Relaxed structures from a DFT study of Ga on Si's site at the Frank partial of interstitial type in Si (Fd-3m)

They can include metastable forms and reference structures, such as a clean host or a free molecule. Learned potentials proposed many of the starting structures, and made any amorphous part.

The defect in the dipole's cell (GaSi623, net moment 1 μB), relaxed in r2SCAN:
624
Lattice="20.0514 -20.3168 -0.0005 20.2121 20.3168 -0.0013 0 0 15.3992" pbc="T T T"
Si 25.355 -12.396 0.018
Si 18.647 -9.76 0.018
Si 14.116 -9.164 0.005
Si 20.896 -9.011 0.037
Si 14.136 -6.772 0.043
Si 25.562 6.793 0.039
Si 18.798 9.019 0.036
Si 25.579 9.185 0.002
Si 21.045 9.772 0.016
Si 14.335 12.396 0.019
Si 25.37 -10.053 0.053
Si 27.654 -9.527 0.095
Si 27.653 -7.148 0.106
Si 20.924 -6.659 0.074
Si 29.923 -6.59 0.104
Si 23.203 -5.971 0.092
Si 16.371 -5.899 0.065
Si 29.94 -4.209 0.137
Si 23.252 -3.594 0.128
Si 16.387 -3.518 0.115
Si 25.538 -2.883 0.15
Si 11.801 -2.812 0.119
Si 18.666 -2.738 0.123
Si 21.04 2.75 0.121
Si 27.872 2.845 0.086
Si 23.318 3.533 0.109
Si 16.453 3.602 0.134
Si 23.329 5.914 0.061
Si 16.495 5.978 0.095
Si 9.776 6.559 0.127
Si 18.774 6.668 0.074
Si 12.041 7.138 0.114
Si 12.038 9.519 0.095
Si 14.321 10.053 0.055
Si 25.49 -0.455 0.221
Si 18.719 -0.366 0.186
Si 20.996 0.378 0.183
Si 14.166 2.892 0.163
Si 9.757 4.162 0.174
Si 27.716 0.353 0.344
Si 14.178 0.471 0.276
Si 11.916 -0.296 0.424
Si 8.297 -1.338 1.473
Si 31.274 1.314 1.52
Si 6.01 -1.135 1.6
Si 33.588 1.138 1.65
Si 33.678 -1.121 1.696
Si 5.95 1.126 1.658
Si 3.839 1.956 1.744
Si 37.799 1.978 1.744
Si 22.081 18.35 1.737
Si 19.736 -19.148 1.758
Si 17.555 -15.997 1.844
Si 6.385 -4.765 1.842
Si 8.503 -3.633 1.84
Si 35.802 -1.944 1.763
Si 31.165 3.636 1.843
Si 33.29 4.775 1.846
Si 22.127 16.009 1.838
Si 19.932 19.158 1.759
Si 24.115 -16.061 1.872
Si 19.75 -15.204 1.859
Si 26.44 -13.253 1.942
Si 13.072 -13.212 1.872
Si 19.751 -12.873 1.9
Si 15.257 -12.234 1.892
Si 21.986 -12.145 1.92
Si 15.271 -9.875 1.927
Si 10.809 -9.571 1.893
Si 17.501 -9.018 1.946
Si 10.856 -7.192 1.889
Si 33.325 -4.736 1.898
Si 35.618 -4.248 1.873
Si 6.359 4.739 1.898
Si 28.84 7.218 1.887
Si 22.194 9.033 1.943
Si 28.886 9.596 1.891
Si 24.421 9.893 1.923
Si 17.704 12.153 1.919
Si 24.429 12.25 1.887
Si 19.937 12.884 1.897
Si 26.613 13.227 1.866
Si 13.249 13.254 1.943
Si 19.933 15.216 1.857
Si 28.739 -10.444 2.024
Si 22.009 -9.81 1.958
Si 24.285 -9.185 1.98
Si 30.999 -7.503 2.03
Si 24.31 -6.822 2.012
Si 17.522 -6.656 1.986
Si 26.59 -6.206 2.033
Si 12.979 -6.03 1.97
Si 19.786 -5.88 2.003
Si 12.97 -3.594 2.034
Si 19.823 -3.516 2.042
Si 15.232 -2.736 2.046
Si 24.479 2.752 2.04
Si 19.887 3.529 2.042
Si 26.736 3.615 2.026
Si 19.917 5.893 2.002
Si 26.72 6.052 1.967
Si 13.108 6.204 2.042
Si 22.178 6.671 1.982
Si 15.388 6.824 2.017
Si 8.693 7.494 2.037
Si 15.409 9.188 1.982
Si 17.684 9.817 1.958
Si 10.955 10.437 2.024
Si 26.652 -3.8 2.057
Si 28.953 -3.208 2.081
Si 22.114 -2.785 2.057
Si 22.148 -0.408 2.116
Si 17.577 0.421 2.118
Si 17.599 2.798 2.062
Si 10.791 3.155 2.134
Si 13.071 3.797 2.078
Si 15.309 -0.341 2.173
Si 24.423 0.355 2.156
Ga 28.77 -0.754 2.276
Si 10.877 0.717 2.425
Si 8.824 -0.067 3.336
Si 5.031 -1.925 3.547
Si 30.832 0.104 3.476
Si 32.498 -1.589 3.639
Si 7.15 1.596 3.577
Si 34.629 1.939 3.563
Si 20.751 -18.343 3.686
Si 2.875 -1.158 3.652
Si 36.828 -1.145 3.675
Si 2.838 1.155 3.667
Si 36.788 1.169 3.655
Si 18.917 18.355 3.686
Si 20.827 -16.001 3.779
Si 23.044 -15.263 3.799
Si 16.459 -15.228 3.773
Si 16.428 -12.906 3.812
Si 23.076 -12.949 3.841
Si 18.641 -12.098 3.828
Si 11.956 -10.227 3.82
Si 9.707 -6.538 3.804
Si 5.18 -4.214 3.757
Si 9.727 -4.148 3.788
Si 32.248 -3.885 3.828
Si 7.443 3.881 3.819
Si 29.972 4.187 3.797
Si 34.501 4.231 3.76
Si 29.989 6.573 3.806
Si 32.123 7.727 3.801
Si 27.74 10.254 3.817
Si 21.049 12.112 3.825
Si 27.784 12.618 3.796
Si 23.261 12.923 3.808
Si 16.613 12.956 3.841
Si 23.223 15.244 3.768
Si 16.64 15.27 3.799
Si 18.855 16.012 3.777
Si 25.356 -12.393 3.868
Si 25.373 -10.05 3.903
Si 18.651 -9.756 3.868
Si 27.657 -9.522 3.945
Si 14.117 -9.162 3.855
Si 20.9 -9.006 3.886
Si 14.137 -6.77 3.892
Si 20.931 -6.654 3.923
Si 23.213 -5.964 3.94
Si 16.372 -5.897 3.915
Si 23.33 5.914 3.91
Si 16.495 5.978 3.944
Si 18.774 6.669 3.923
Si 25.563 6.794 3.888
Si 18.798 9.02 3.886
Si 25.579 9.186 3.851
Si 12.038 9.52 3.947
Si 21.045 9.772 3.865
Si 14.321 10.053 3.905
Si 14.335 12.397 3.869
Si 27.656 -7.14 3.957
Si 29.923 -6.571 3.975
Si 29.938 -4.18 4.005
Si 23.27 -3.584 3.974
Si 16.388 -3.517 3.963
Si 25.568 -2.879 3.991
Si 11.801 -2.812 3.969
Si 18.668 -2.737 3.971
Si 18.721 -0.365 4.034
Si 21.001 0.378 4.029
Si 21.043 2.751 3.969
Si 14.166 2.893 4.013
Si 27.911 2.864 3.977
Si 23.321 3.533 3.956
Si 16.453 3.603 3.984
Si 9.756 4.163 4.024
Si 9.776 6.559 3.978
Si 12.041 7.139 3.964
Si 25.62 -0.453 4.082
Si 14.177 0.471 4.125
Si 11.915 -0.296 4.274
Si 27.921 0.377 4.29
Si 8.297 -1.337 5.323
Si 6.008 -1.135 5.45
Si 31.436 1.393 5.381
Si 33.736 -1.117 5.543
Si 5.949 1.127 5.507
Si 33.711 1.146 5.493
Si 19.736 -19.146 5.606
Si 35.844 -1.952 5.606
Si 3.838 1.956 5.593
Si 37.8 1.98 5.59
Si 22.08 18.351 5.586
Si 19.931 19.159 5.606
Si 24.115 -16.061 5.721
Si 17.555 -15.995 5.692
Si 19.751 -15.203 5.708
Si 13.084 -13.197 5.724
Si 19.752 -12.871 5.749
Si 15.267 -12.226 5.742
Si 10.809 -9.57 5.744
Si 10.857 -7.191 5.739
Si 6.384 -4.764 5.691
Si 35.626 -4.252 5.724
Si 8.503 -3.632 5.69
Si 31.196 3.683 5.703
Si 6.359 4.739 5.748
Si 33.315 4.796 5.7
Si 28.839 7.222 5.741
Si 28.886 9.6 5.742
Si 24.429 12.25 5.736
Si 19.937 12.884 5.747
Si 26.613 13.227 5.716
Si 19.933 15.216 5.706
Si 22.127 16.01 5.686
Si 26.441 -13.252 5.792
Si 21.987 -12.143 5.769
Si 15.276 -9.869 5.777
Si 22.012 -9.807 5.808
Si 24.288 -9.18 5.83
Si 17.505 -9.014 5.796
Si 17.525 -6.653 5.835
Si 12.979 -6.03 5.82
Si 33.332 -4.738 5.753
Si 26.717 6.063 5.821
Si 22.178 6.671 5.831
Si 22.194 9.033 5.793
Si 15.409 9.188 5.832
Si 17.684 9.818 5.808
Si 24.421 9.893 5.772
Si 17.704 12.153 5.768
Si 13.252 13.253 5.795
Si 28.74 -10.442 5.875
Si 31.002 -7.502 5.885
Si 24.314 -6.815 5.863
Si 26.595 -6.197 5.886
Si 19.788 -5.878 5.851
Si 26.639 -3.787 5.917
Si 12.97 -3.594 5.883
Si 19.826 -3.514 5.889
Si 22.119 -2.784 5.901
Si 15.232 -2.736 5.895
Si 22.161 -0.408 5.949
Si 17.599 2.797 5.91
Si 24.482 2.753 5.885
Si 19.887 3.529 5.889
Si 26.731 3.631 5.884
Si 13.07 3.798 5.928
Si 19.917 5.893 5.85
Si 13.107 6.205 5.892
Si 15.387 6.825 5.866
Si 8.693 7.495 5.887
Si 10.956 10.437 5.876
Si 28.916 -3.141 5.963
Si 15.309 -0.342 6.021
Si 17.577 0.421 5.965
Si 24.445 0.354 5.984
Si 10.791 3.155 5.983
Si 28.842 -0.695 6.286
Si 10.875 0.717 6.274
Si 8.822 -0.067 7.186
Si 30.878 0.09 7.216
Si 5.03 -1.924 7.397
Si 7.147 1.596 7.428
Si 34.671 1.946 7.434
Si 20.75 -18.343 7.536
Si 32.541 -1.584 7.463
Si 2.874 -1.157 7.502
Si 36.841 -1.144 7.529
Si 2.838 1.156 7.517
Si 36.818 1.169 7.517
Si 18.927 18.353 7.54
Si 20.827 -16 7.629
Si 23.044 -15.263 7.649
Si 16.468 -15.224 7.626
Si 5.18 -4.213 7.607
Si 9.727 -4.147 7.638
Si 29.965 4.179 7.647
Si 34.513 4.236 7.617
Si 27.783 12.619 7.646
Si 23.223 15.245 7.617
Si 18.859 16.011 7.628
Si 16.432 -12.903 7.664
Si 23.077 -12.949 7.691
Si 25.357 -12.392 7.718
Si 18.644 -12.097 7.679
Si 11.955 -10.228 7.67
Si 18.651 -9.756 7.718
Si 14.117 -9.162 7.705
Si 20.9 -9.007 7.736
Si 14.137 -6.77 7.742
Si 9.707 -6.537 7.654
Si 32.251 -3.874 7.673
Si 7.442 3.881 7.669
Si 29.986 6.568 7.657
Si 25.559 6.799 7.74
Si 32.122 7.725 7.651
Si 18.797 9.02 7.735
Si 25.577 9.189 7.702
Si 21.045 9.772 7.714
Si 27.739 10.256 7.668
Si 21.049 12.113 7.675
Si 14.337 12.395 7.72
Si 23.261 12.924 7.657
Si 16.615 12.955 7.692
Si 16.644 15.269 7.652
Si 25.373 -10.048 7.753
Si 27.658 -9.52 7.795
Si 27.656 -7.137 7.809
Si 20.927 -6.656 7.773
Si 29.92 -6.556 7.819
Si 23.207 -5.968 7.791
Si 16.372 -5.897 7.764
Si 23.253 -3.592 7.827
Si 16.389 -3.517 7.812
Si 11.801 -2.812 7.818
Si 18.669 -2.737 7.818
Si 21.042 2.75 7.817
Si 27.898 2.836 7.815
Si 23.319 3.532 7.804
Si 16.453 3.602 7.832
Si 23.329 5.914 7.759
Si 16.495 5.978 7.793
Si 9.776 6.559 7.827
Si 18.773 6.669 7.772
Si 12.041 7.138 7.814
Si 12.038 9.52 7.797
Si 14.322 10.052 7.756
Si 29.938 -4.156 7.86
Si 25.54 -2.882 7.85
Si 18.724 -0.366 7.877
Si 21.006 0.378 7.869
Si 14.166 2.892 7.861
Si 9.756 4.162 7.874
Si 25.534 -0.459 7.958
Si 14.176 0.471 7.972
Si 11.915 -0.297 8.122
Si 27.791 0.314 8.125
Si 8.294 -1.337 9.174
Si 31.397 1.36 9.197
Si 6.006 -1.135 9.301
Si 33.682 1.15 9.328
Si 33.739 -1.112 9.389
Si 5.945 1.126 9.359
Si 3.833 1.956 9.446
Si 22.084 18.35 9.439
Si 19.748 -19.147 9.463
Si 17.56 -15.994 9.545
Si 6.384 -4.763 9.542
Si 8.503 -3.632 9.54
Si 35.846 -1.948 9.455
Si 37.816 1.981 9.452
Si 31.189 3.657 9.546
Si 33.307 4.787 9.549
Si 22.129 16.009 9.538
Si 19.936 19.159 9.461
Si 24.114 -16.062 9.572
Si 19.754 -15.203 9.56
Si 26.44 -13.252 9.642
Si 13.08 -13.204 9.573
Si 19.753 -12.871 9.6
Si 15.264 -12.229 9.592
Si 21.988 -12.144 9.619
Si 15.274 -9.872 9.627
Si 10.808 -9.571 9.593
Si 17.502 -9.017 9.646
Si 10.856 -7.192 9.588
Si 33.33 -4.734 9.6
Si 35.625 -4.248 9.573
Si 6.359 4.739 9.597
Si 28.837 7.22 9.59
Si 22.193 9.034 9.642
Si 28.885 9.598 9.592
Si 24.418 9.898 9.622
Si 17.706 12.152 9.619
Si 24.428 12.254 9.586
Si 19.939 12.884 9.597
Si 26.612 13.228 9.566
Si 13.252 13.256 9.643
Si 19.936 15.215 9.557
Si 28.74 -10.442 9.724
Si 22.011 -9.808 9.658
Si 24.287 -9.181 9.68
Si 31 -7.494 9.73
Si 24.31 -6.818 9.713
Si 17.521 -6.655 9.685
Si 26.59 -6.2 9.736
Si 12.979 -6.031 9.67
Si 19.784 -5.881 9.701
Si 12.97 -3.594 9.732
Si 19.818 -3.517 9.74
Si 15.232 -2.737 9.744
Si 24.469 2.752 9.737
Si 19.884 3.529 9.737
Si 26.727 3.616 9.727
Si 19.915 5.893 9.699
Si 26.716 6.055 9.666
Si 13.108 6.202 9.741
Si 22.176 6.672 9.679
Si 15.388 6.823 9.716
Si 8.693 7.495 9.737
Si 15.41 9.186 9.681
Si 17.685 9.816 9.658
Si 10.955 10.442 9.723
Si 26.627 -3.792 9.768
Si 28.905 -3.148 9.821
Si 22.106 -2.786 9.754
Si 22.13 -0.409 9.808
Si 17.575 0.421 9.809
Si 17.597 2.797 9.758
Si 10.791 3.154 9.833
Si 13.071 3.796 9.777
Si 15.308 -0.342 9.868
Si 24.394 0.355 9.851
Si 28.818 -0.707 10.114
Si 10.877 0.716 10.123
Si 8.824 -0.067 11.035
Si 30.858 0.08 11.05
Si 5.029 -1.924 11.249
Si 32.53 -1.586 11.301
Si 7.149 1.596 11.277
Si 34.649 1.941 11.276
Si 20.747 -18.344 11.398
Si 2.873 -1.158 11.357
Si 36.838 -1.143 11.381
Si 2.835 1.155 11.374
Si 36.802 1.17 11.363
Si 18.924 18.354 11.391
Si 20.827 -16.001 11.481
Si 23.044 -15.263 11.5
Si 16.463 -15.228 11.475
Si 16.429 -12.906 11.513
Si 23.076 -12.95 11.542
Si 18.642 -12.099 11.529
Si 11.954 -10.23 11.519
Si 9.707 -6.537 11.503
Si 5.18 -4.213 11.458
Si 9.728 -4.148 11.488
Si 32.247 -3.875 11.52
Si 7.443 3.881 11.519
Si 29.962 4.17 11.49
Si 34.507 4.232 11.466
Si 29.985 6.561 11.504
Si 32.12 7.722 11.5
Si 25.576 9.19 11.548
Si 27.738 10.255 11.517
Si 21.049 12.112 11.526
Si 27.783 12.619 11.495
Si 23.261 12.924 11.509
Si 16.615 12.956 11.541
Si 23.224 15.245 11.469
Si 16.644 15.27 11.499
Si 18.859 16.011 11.477
Si 25.356 -12.393 11.568
Si 25.372 -10.05 11.603
Si 18.649 -9.758 11.568
Si 27.657 -9.522 11.645
Si 14.116 -9.164 11.555
Si 20.897 -9.01 11.586
Si 14.135 -6.772 11.592
Si 20.924 -6.659 11.623
Si 23.202 -5.971 11.641
Si 16.37 -5.899 11.614
Si 23.325 5.917 11.607
Si 16.496 5.977 11.644
Si 18.774 6.668 11.623
Si 25.556 6.8 11.583
Si 18.798 9.019 11.586
Si 12.039 9.516 11.642
Si 21.045 9.771 11.565
Si 14.322 10.052 11.604
Si 14.337 12.395 11.567
Si 27.654 -7.14 11.658
Si 29.918 -6.56 11.669
Si 29.934 -4.161 11.712
Si 23.246 -3.595 11.677
Si 16.385 -3.519 11.663
Si 25.531 -2.885 11.7
Si 11.802 -2.812 11.668
Si 18.664 -2.739 11.67
Si 18.707 -0.367 11.728
Si 20.978 0.378 11.72
Si 21.033 2.751 11.666
Si 27.891 2.831 11.661
Si 14.167 2.892 11.712
Si 23.309 3.536 11.653
Si 16.453 3.601 11.683
Si 9.756 4.162 11.723
Si 9.776 6.558 11.676
Si 12.041 7.136 11.661
Si 25.516 -0.462 11.804
Si 14.179 0.471 11.823
Si 11.917 -0.297 11.973
Si 27.775 0.306 11.953
Si 8.297 -1.337 13.023
Si 31.376 1.351 13.041
Si 6.01 -1.135 13.15
Si 33.722 -1.116 13.236
Si 5.951 1.126 13.208
Si 33.662 1.146 13.174
Si 19.725 -19.147 13.318
Si 35.832 -1.947 13.305
Si 3.841 1.956 13.295
Si 37.785 1.977 13.31
Si 22.076 18.351 13.292
Si 19.926 19.159 13.316
Si 24.115 -16.062 13.422
Si 17.553 -15.997 13.396
Si 19.749 -15.205 13.41
Si 13.078 -13.207 13.421
Si 15.261 -12.232 13.441
Si 10.808 -9.572 13.443
Si 10.856 -7.193 13.438
Si 6.385 -4.764 13.392
Si 33.332 -4.738 13.444
Si 35.624 -4.249 13.42
Si 8.504 -3.633 13.39
Si 31.183 3.65 13.392
Si 6.359 4.738 13.447
Si 33.301 4.783 13.397
Si 28.836 7.217 13.437
Si 28.885 9.596 13.44
Si 24.429 12.25 13.437
Si 19.937 12.884 13.448
Si 26.612 13.227 13.416
Si 19.933 15.216 13.408
Si 22.126 16.01 13.388
Si 26.44 -13.253 13.491
Si 19.75 -12.874 13.45
Si 21.985 -12.146 13.469
Si 15.272 -9.874 13.477
Si 22.009 -9.811 13.508
Si 24.284 -9.184 13.53
Si 17.501 -9.019 13.496
Si 17.52 -6.657 13.535
Si 12.979 -6.031 13.52
Si 26.711 6.062 13.508
Si 22.177 6.671 13.532
Si 22.194 9.033 13.493
Si 15.409 9.187 13.531
Si 17.684 9.817 13.508
Si 24.421 9.893 13.473
Si 17.704 12.153 13.469
Si 13.252 13.252 13.49
Si 28.739 -10.445 13.573
Si 31.004 -7.512 13.57
Si 24.307 -6.821 13.562
Si 26.587 -6.206 13.585
Si 19.782 -5.883 13.552
Si 26.622 -3.798 13.615
Si 12.97 -3.594 13.583
Si 19.816 -3.519 13.591
Si 22.103 -2.788 13.606
Si 15.231 -2.737 13.596
Si 22.11 -0.411 13.65
Si 17.598 2.797 13.611
Si 24.46 2.754 13.582
Si 19.885 3.529 13.591
Si 26.713 3.631 13.563
Si 13.071 3.797 13.627
Si 19.916 5.893 13.551
Si 13.108 6.204 13.591
Si 15.388 6.824 13.566
Si 8.693 7.493 13.586
Si 10.957 10.431 13.568
Si 28.898 -3.155 13.669
Si 15.308 -0.342 13.722
Si 17.576 0.421 13.667
Si 24.364 0.356 13.686
Si 10.792 3.154 13.683
Si 28.792 -0.708 13.944
Si 10.878 0.716 13.974
Si 8.825 -0.068 14.885
Si 30.827 0.067 14.893
Si 5.031 -1.925 15.097
Si 32.506 -1.594 15.148
Si 7.152 1.596 15.127
Si 34.596 1.93 15.145
Si 20.751 -18.343 15.239
Si 2.876 -1.158 15.203
Si 36.815 -1.146 15.238
Si 2.838 1.155 15.219
Si 36.764 1.168 15.225
Si 18.907 18.356 15.245
Si 20.826 -16.002 15.33
Si 23.043 -15.264 15.349
Si 16.456 -15.232 15.325
Si 5.18 -4.214 15.307
Si 9.728 -4.148 15.338
Si 29.955 4.168 15.334
Si 34.498 4.226 15.316
Si 32.119 7.721 15.348
Si 27.784 12.617 15.345
Si 23.223 15.244 15.318
Si 18.854 16.012 15.328
Si 23.075 -12.951 15.391
Si 16.424 -12.909 15.363
Si 18.638 -12.101 15.379
Si 11.954 -10.231 15.369
Si 9.707 -6.538 15.353
Si 32.246 -3.887 15.363
Si 7.443 3.881 15.369
Si 29.985 6.559 15.352
Si 27.739 10.253 15.366
Si 21.049 12.112 15.375
Si 23.261 12.923 15.358
Si 16.612 12.957 15.391
Si 16.64 15.272 15.35
